Relaxed surfaces of FePd4 (I4/m)

Miller indices refer to the conventional cell with roughly a = 6.2 Å, c = 3.9 Å. A slab's termination, or an adsorbate's site, needn't be the most stable one. Unless it was free, the lattice is the bulk crystal's, which may come from another functional.

A (121) slab (5 Fe and 20 Pd atoms, net moment 23.4 μB), relaxed in r2SCAN:
25
Lattice="4.7432 0 0 2.3728 6.8469 0 0 0 23.2549" pbc="T T F"
Pd 3.158 2.765 7.147
Pd 3.146 5.466 7.145
Pd 0.786 1.376 7.156
Pd 5.55 6.806 7.151
Fe 5.536 4.11 7.363
Fe 0.003 0.003 9.351
Pd 2.368 1.365 9.4
Pd 4.765 2.717 9.412
Pd 2.375 4.123 9.399
Pd 4.755 5.502 9.38
Pd 1.557 0.013 11.626
Pd 3.945 1.371 11.606
Fe 1.582 2.739 11.627
Pd 3.962 4.107 11.649
Pd 6.35 5.466 11.629
Pd 3.142 2.761 13.843
Pd 0.789 1.355 13.855
Pd 5.539 4.114 13.855
Fe 3.161 5.476 13.904
Pd 5.524 6.823 13.875
Fe 2.371 1.369 15.892
Pd 0.018 0.013 16.11
Pd 4.749 2.714 16.108
Pd 2.378 4.102 16.099
Pd 4.729 5.52 16.104

A (231) slab (14 Fe and 56 Pd atoms, net moment 66 μB), relaxed in r2SCAN:
70
Lattice="9.4864 0 0 -0.7886 9.8435 0 0 0 25.1675" pbc="T T F"
Pd 1.508 8.477 7.476
Pd 6.398 8.492 7.52
Fe 8.673 9.624 7.498
Pd 8.688 7.08 7.832
Pd 3.938 7.139 7.852
Pd 1.586 5.745 8.055
Pd 6.334 5.77 8.131
Pd 8.668 4.428 8.35
Pd 3.936 4.498 8.384
Pd 8.726 1.814 8.872
Fe 1.578 3.222 8.851
Fe 6.315 3.222 8.877
Pd 3.983 1.901 8.952
Pd 1.631 0.588 9.223
Pd 6.348 0.579 9.252
Pd 3.218 9.079 9.585
Pd 7.945 9.001 9.744
Pd 0.833 7.703 9.945
Pd 5.518 7.712 9.996
Fe 3.174 6.347 10.214
Fe 7.905 6.322 10.244
Pd 0.785 5.042 10.515
Pd 5.529 5.03 10.588
Pd 7.901 3.678 10.85
Pd 3.151 3.689 10.872
Pd 0.801 2.314 11.169
Pd 5.548 2.326 11.211
Pd 3.162 1.013 11.488
Pd 7.897 1.016 11.517
Fe 0.029 9.525 11.828
Fe 4.752 9.536 11.8
Pd 2.408 8.207 12.06
Pd 7.103 8.185 12.148
Pd -0.02 6.887 12.396
Pd 4.731 6.862 12.459
Pd 2.388 5.524 12.708
Pd 7.138 5.499 12.772
Pd 0.015 4.201 13.02
Pd 4.71 4.179 13.107
Fe 7.089 2.861 13.34
Fe 2.367 2.85 13.368
Pd 0.01 1.526 13.65
Pd 4.745 1.53 13.679
Pd 2.359 0.216 13.956
Pd 7.106 0.229 13.999
Pd 3.968 8.696 14.295
Pd 8.704 8.707 14.318
Pd 1.589 7.355 14.579
Pd 6.333 7.344 14.653
Fe 8.699 6.064 14.924
Fe 3.944 6.039 14.953
Pd 1.6 4.674 15.172
Pd 6.286 4.682 15.222
Pd 8.659 3.385 15.423
Pd 3.9 3.307 15.582
Pd 1.559 1.963 15.915
Pd 6.276 1.954 15.944
Pd 3.924 0.641 16.215
Pd 8.667 0.728 16.296
Fe 0.803 9.164 16.29
Fe 5.54 9.164 16.317
Pd 3.183 7.888 16.783
Pd 7.937 7.958 16.818
Pd 0.785 6.616 17.036
Pd 5.532 6.641 17.113
Pd 3.18 5.247 17.316
Pd 7.916 5.306 17.336
Pd 0.72 3.894 17.647
Fe 7.932 2.762 17.669
Pd 5.611 3.909 17.692

A (001) slab (6 Fe and 24 Pd atoms, net moment 28 μB), relaxed in r2SCAN:
30
Lattice="6.1231 0 0 0 6.1231 0 0 0 23.9644" pbc="T T F"
Pd 2.382 1.218 7.145
Pd 4.905 2.382 7.145
Pd 1.218 3.741 7.145
Pd 3.741 4.905 7.145
Fe 0 0 7.385
Fe 3.062 3.062 8.989
Pd 4.288 0.621 9.09
Pd 0.621 1.835 9.09
Pd 5.502 4.288 9.09
Pd 1.835 5.502 9.09
Fe 0 0 10.998
Pd 2.444 1.249 11.02
Pd 4.874 2.444 11.02
Pd 1.249 3.679 11.02
Pd 3.679 4.874 11.02
Pd 4.311 0.617 12.944
Pd 0.617 1.812 12.944
Pd 5.506 4.311 12.944
Pd 1.812 5.506 12.944
Fe 3.062 3.062 12.967
Pd 2.44 1.226 14.875
Pd 4.897 2.44 14.875
Pd 1.226 3.683 14.875
Pd 3.683 4.897 14.875
Fe 0 0 14.976
Fe 3.062 3.062 16.58
Pd 4.28 0.679 16.82
Pd 0.679 1.843 16.82
Pd 5.444 4.28 16.82
Pd 1.843 5.444 16.82

A (310) slab (6 Fe and 24 Pd atoms, net moment 28.2 μB), relaxed in r2SCAN:
30
Lattice="3.8737 0 0 1.9369 9.6815 0 0 0 23.9905" pbc="T T F"
Pd 1.937 5.944 7.125
Pd 1.937 9.487 7.112
Pd 1.937 1.949 7.183
Pd 3.874 3.911 7.197
Fe 3.874 7.753 7.404
Fe 1.937 3.873 8.992
Pd 3.874 1.926 9.069
Pd 3.874 5.784 9.079
Pd 1.937 7.751 9.142
Pd 3.874 9.671 9.115
Fe 3.874 0.028 11.032
Pd 1.937 1.946 10.997
Pd 3.874 3.873 11.01
Pd 1.937 5.772 11.061
Pd 3.874 7.74 11.067
Pd 1.937 0.037 12.929
Pd 1.937 7.751 12.924
Pd 3.874 1.936 12.98
Pd 1.937 3.863 12.994
Fe 3.874 5.78 12.959
Pd 3.874 7.739 14.849
Pd 3.874 0.025 14.911
Pd 3.874 3.883 14.921
Pd 1.937 5.819 14.876
Fe 1.937 1.936 14.999
Fe 1.937 7.738 16.587
Pd 3.874 1.898 16.793
Pd 1.937 3.86 16.808
Pd 3.874 6.004 16.878
Pd 3.874 9.547 16.866
